Relaxed structures: Fm-3m Al(110) on P63/mmc AgAlO2(10-10)

3 cells of Al(110) on 1 of AgAlO2(10-10), with [1-10] along [1-210]; the film is strained by +2.4% and +2.0% in the plane and −1.4% along its normal. The learned potential PET-MAD placed the film on the substrate, for up to three pairs of terminations. DFT then relaxed up to 6 Å on each side of the interface, with the rest of the substrate held and the rest of the film rigid, and the same atoms of each slab alone.

The interface (Ag16Al43O32), relaxed in r2SCAN+rVV10:
91
Lattice="2.8692 0 0 0 12.2236 0 0 0 46.08" pbc="T T F"
Ag 0.002 3.053 7.013
O 2.868 0.948 7.194
O 2.867 5.158 7.194
Al 1.434 0.211 8.031
Al 1.434 5.895 8.03
O 2.868 7.041 8.732
Ag 0.001 9.167 8.734
O 2.868 11.29 8.734
Ag 1.435 3.055 9.61
O 1.435 0.957 9.719
O 1.434 5.152 9.719
Al 0 6.134 10.483
Al 2.869 12.2 10.483
O 1.435 7.079 11.299
Ag 1.436 9.167 11.27
O 1.434 11.254 11.299
O 0 0.942 12.14
Ag 0.001 3.056 12.116
O 2.869 5.169 12.14
Al 1.435 0 12.961
Al 1.435 6.112 12.961
O 0 7.065 13.79
Ag 0 9.168 13.79
O 0 11.27 13.79
O 1.435 0.954 14.618
Ag 1.435 3.056 14.618
O 1.435 5.158 14.618
Al 0 0 15.446
Al 0 6.112 15.446
O 1.435 7.065 16.274
Ag 1.435 9.168 16.274
O 1.435 11.27 16.274
O 0 0.954 17.102
Ag 0 3.056 17.102
O 0 5.158 17.102
Al 1.435 0 17.931
Al 1.435 6.112 17.931
O 0 7.065 18.759
Ag 0 9.168 18.759
O 0 11.27 18.759
O 1.435 0.954 19.587
Ag 1.435 3.056 19.587
O 1.435 5.158 19.587
Al 0 0 20.416
Al 0 6.112 20.416
O 1.438 7.075 21.263
Ag 1.439 9.168 21.324
O 1.438 11.262 21.265
O 0.007 0.958 22.043
O 0.006 5.156 22.045
Ag 0.009 3.057 22.186
Al 1.443 0.058 22.865
Al 1.442 6.058 22.865
O 0.009 7.015 23.782
O 0.01 11.327 23.785
Ag 0.015 9.171 23.955
O 1.446 1.153 24.435
O 1.445 4.966 24.437
Al 0.003 0.225 25.24
Al 0.002 5.897 25.24
Ag 2.098 3.061 25.705
O 1.421 6.428 26.336
O 1.422 11.92 26.337
Ag 2.782 9.177 26.811
Al 0.933 3.062 27.971
Al 1.355 7.053 27.99
Al 1.355 11.295 27.991
Al 2.723 1.012 29.438
Al 2.722 5.113 29.438
Al 2.788 9.173 29.457
Al 1.298 3.063 30.821
Al 1.335 7.156 30.865
Al 1.334 11.191 30.863
Al 2.756 1.03 32.202
Al 2.756 5.094 32.203
Al 2.774 9.175 32.248
Al 1.329 3.062 33.608
Al 1.329 7.137 33.608
Al 1.329 11.211 33.608
Al 2.763 1.023 35.022
Al 2.763 5.098 35.022
Al 2.763 9.172 35.022
Al 1.328 3.061 36.361
Al 1.328 7.136 36.361
Al 1.328 11.21 36.361
Al 2.76 1.024 37.83
Al 2.76 5.099 37.83
Al 2.76 9.174 37.83
Al 1.327 3.06 39.091
Al 1.327 7.134 39.091
Al 1.327 11.209 39.091

The strained slab of Fm-3m Al(110) alone (Al27), relaxed in r2SCAN+rVV10:
27
Lattice="2.8692 0 0 0 12.2236 0 0 0 24" pbc="T T F"
Al 1.376 3.065 6.48
Al 1.376 7.14 6.481
Al 1.376 11.214 6.48
Al 2.811 1.028 7.789
Al 2.811 5.102 7.789
Al 2.81 9.177 7.789
Al 1.377 3.066 9.234
Al 1.377 7.14 9.234
Al 1.377 11.215 9.234
Al 2.811 1.029 10.572
Al 2.811 5.103 10.573
Al 2.811 9.178 10.573
Al 1.377 3.066 11.994
Al 1.377 7.141 11.994
Al 1.377 11.215 11.994
Al 2.811 1.027 13.408
Al 2.811 5.102 13.408
Al 2.811 9.176 13.408
Al 1.376 3.065 14.747
Al 1.376 7.14 14.747
Al 1.376 11.214 14.747
Al 2.808 1.028 16.216
Al 2.808 5.103 16.216
Al 2.808 9.178 16.216
Al 1.375 3.064 17.477
Al 1.375 7.138 17.477
Al 1.375 11.213 17.477
